Relaxed structures: Fm-3m Au(110) on Pm-3m MgAu(110)

4 cells of Au(110) on 3 of MgAu(110), with [1-10] along [1-11]; the film is strained by −3.1% and −3.1% in the plane and +5.2% along its normal. The learned potential PET-MAD placed the film on the substrate, for up to three pairs of terminations. DFT then relaxed up to 6 Å on each side of the interface, with the rest of the substrate held and the rest of the film rigid, and the same atoms of each slab alone.

The interface (Au47Mg15), relaxed in r2SCAN+rVV10:
62
Lattice="3.2533 4.6009 0 -6.5066 4.6009 0 0 0 35.84" pbc="T T F"
Mg -0.001 0 6.865
Mg -3.254 4.601 6.865
Mg -0.001 4.601 6.865
Au -1.626 2.298 7.029
Au -4.88 6.899 7.029
Au -1.626 6.899 7.029
Mg -0.002 2.301 9.225
Au -4.883 4.6 9.221
Au -1.63 4.6 9.221
Au 1.623 4.6 9.221
Mg -3.255 6.902 9.225
Mg -0.002 6.902 9.225
Mg 0 0 11.517
Au -1.627 2.3 11.517
Au 1.627 2.3 11.517
Mg -3.253 4.601 11.517
Mg 0 4.601 11.517
Au -1.627 6.901 11.517
Mg 0.009 2.311 13.811
Mg -0.066 6.833 13.757
Mg -3.185 6.964 13.76
Au -4.773 4.645 13.947
Au -1.74 4.557 13.943
Au 1.644 4.608 13.937
Au -1.811 2.205 15.94
Au -4.677 7.027 15.952
Au -1.622 6.906 16.065
Mg 0.06 0.252 16.189
Mg -0.047 4.386 16.166
Mg -3.246 4.603 16.472
Au -1.558 3.562 18.332
Au -4.892 5.663 18.341
Au -0.001 5.921 18.286
Au -3.194 7.901 18.293
Au -0.804 1.156 19.73
Au 0.861 3.472 19.729
Au -4.046 3.482 19.879
Au -2.392 5.742 19.881
Au -1.552 3.438 21.347
Au -4.886 5.792 21.345
Au -3.248 8.076 21.348
Au 0.063 5.756 21.35
Au -0.774 1.162 22.873
Au -4.029 3.469 22.86
Au 0.847 3.469 22.873
Au -2.406 5.765 22.861
Au -1.59 3.467 24.384
Au -4.843 5.767 24.384
Au 0.037 5.767 24.384
Au -3.217 8.068 24.384
Au -0.776 1.166 25.903
Au -4.029 3.467 25.903
Au 0.851 3.467 25.903
Au -2.403 5.767 25.903
Au -1.589 3.463 27.512
Au -4.842 5.763 27.512
Au 0.038 5.763 27.512
Au -3.215 8.064 27.512
Au -0.774 1.162 28.918
Au -4.027 3.462 28.918
Au 0.853 3.462 28.918
Au -2.401 5.763 28.918

The strained slab of Fm-3m Au(110) alone (Au32), relaxed in r2SCAN+rVV10:
32
Lattice="3.2533 4.6009 0 -6.5066 4.6009 0 0 0 24" pbc="T T F"
Au -1.58 3.469 6.689
Au -4.834 5.769 6.689
Au 0.046 5.769 6.689
Au -3.207 8.069 6.689
Au -0.768 1.168 8.097
Au -4.021 3.468 8.097
Au 0.858 3.468 8.097
Au -2.395 5.769 8.097
Au -1.583 3.47 9.704
Au -4.836 5.77 9.704
Au 0.043 5.77 9.704
Au -3.21 8.071 9.704
Au -0.769 1.171 11.225
Au -4.022 3.471 11.225
Au 0.858 3.471 11.225
Au -2.396 5.772 11.225
Au -1.582 3.473 12.777
Au -4.836 5.773 12.777
Au 0.044 5.773 12.777
Au -3.209 8.073 12.777
Au -0.768 1.172 14.296
Au -4.022 3.473 14.296
Au 0.858 3.473 14.296
Au -2.395 5.773 14.296
Au -1.581 3.469 15.904
Au -4.834 5.769 15.904
Au 0.046 5.769 15.904
Au -3.208 8.07 15.904
Au -0.766 1.167 17.311
Au -4.02 3.468 17.311
Au 0.86 3.468 17.311
Au -2.393 5.768 17.311
